Relaxed surfaces of RuH (Fm-3m)

Miller indices refer to the conventional cell with roughly a = 4.0 Å. A slab's termination, or an adsorbate's site, needn't be the most stable one. Unless it was free, the lattice is the bulk crystal's, which may come from another functional.

A (100) slab (4 H and 4 Ru atoms), relaxed in RPBE:
8
Lattice="2.839 0 0 0 2.839 0 0 0 20.4424" pbc="T T F"
H 1.419 1.419 6.757
Ru 0 0 7.319
Ru 1.419 1.419 9.094
H 0 0 9.467
H 1.419 1.419 10.976
Ru 0 0 11.348
Ru 1.419 1.419 13.124
H 0 0 13.685

A (100) slab with H added as an adsorbate (17 H and 16 Ru atoms), relaxed in RPBE with the first 16 atoms held:
33
Lattice="5.678 0 0 0 5.678 0 0 0 20.4424" pbc="T T F"
H 1.419 1.419 5.507
H 4.258 1.419 5.507
H 1.419 4.258 5.507
H 4.258 4.258 5.507
Ru 0 0 6.069
Ru 2.839 0 6.069
Ru 0 2.839 6.069
Ru 2.839 2.839 6.069
Ru 1.419 1.419 7.844
Ru 4.258 1.419 7.844
Ru 1.419 4.258 7.844
Ru 4.258 4.258 7.844
H 0 0 8.217
H 2.839 0 8.217
H 0 2.839 8.217
H 2.839 2.839 8.217
H 4.258 1.419 9.724
H 1.419 4.258 9.724
H 4.258 4.258 9.689
H 1.419 1.419 9.761
Ru 2.849 2.849 10.092
Ru 5.668 2.849 10.092
Ru 2.849 5.668 10.092
Ru 5.668 5.668 10.092
Ru 4.258 4.258 11.828
Ru 4.258 1.419 11.862
Ru 1.419 4.258 11.862
Ru 1.419 1.419 11.998
H 0.148 0.148 12.453
H 2.691 0.148 12.453
H 0.148 2.691 12.453
H 2.691 2.691 12.453
H 1.419 1.419 13.592

A (100) slab with H added as an adsorbate (17 H and 16 Ru atoms), relaxed in RPBE with the first 16 atoms held:
33
Lattice="5.678 0 0 0 5.678 0 0 0 20.4424" pbc="T T F"
H 1.419 1.419 5.507
H 4.258 1.419 5.507
H 1.419 4.258 5.507
H 4.258 4.258 5.507
Ru 0 0 6.069
Ru 2.839 0 6.069
Ru 0 2.839 6.069
Ru 2.839 2.839 6.069
Ru 1.419 1.419 7.844
Ru 4.258 1.419 7.844
Ru 1.419 4.258 7.844
Ru 4.258 4.258 7.844
H 0 0 8.217
H 2.839 0 8.217
H 0 2.839 8.217
H 2.839 2.839 8.217
H 4.258 1.437 9.73
H 1.419 1.453 9.722
H 1.419 4.225 9.722
H 4.258 4.241 9.73
Ru 0.011 0 10.089
Ru 2.828 0 10.089
Ru 0.012 2.839 10.077
Ru 2.827 2.839 10.077
Ru 1.419 1.409 11.85
Ru 4.258 1.407 11.907
Ru 1.419 4.269 11.85
Ru 4.258 4.271 11.907
H 2.989 2.839 12.44
H 5.528 2.839 12.44
H 3.321 0 12.622
H 5.196 0 12.622
H 1.419 0 13.007

A (100) slab (16 H and 16 Ru atoms), relaxed in RPBE with the first 16 atoms held:
32
Lattice="5.678 0 0 0 5.678 0 0 0 20.4424" pbc="T T F"
H 1.419 1.419 5.507
H 4.258 1.419 5.507
H 1.419 4.258 5.507
H 4.258 4.258 5.507
Ru 0 0 6.069
Ru 2.839 0 6.069
Ru 0 2.839 6.069
Ru 2.839 2.839 6.069
Ru 1.419 1.419 7.844
Ru 4.258 1.419 7.844
Ru 1.419 4.258 7.844
Ru 4.258 4.258 7.844
H 0 0 8.217
H 2.839 0 8.217
H 0 2.839 8.217
H 2.839 2.839 8.217
H 1.419 1.419 9.718
H 4.258 1.419 9.719
H 1.419 4.258 9.719
H 4.258 4.258 9.719
Ru 2.842 2.842 10.095
Ru 5.675 2.842 10.095
Ru 2.842 5.675 10.095
Ru 5.675 5.675 10.095
Ru 1.419 1.419 11.879
Ru 4.258 1.419 11.871
Ru 1.419 4.258 11.871
Ru 4.258 4.258 11.864
H 0.028 0.028 12.432
H 2.811 0.028 12.432
H 0.028 2.811 12.432
H 2.811 2.811 12.432
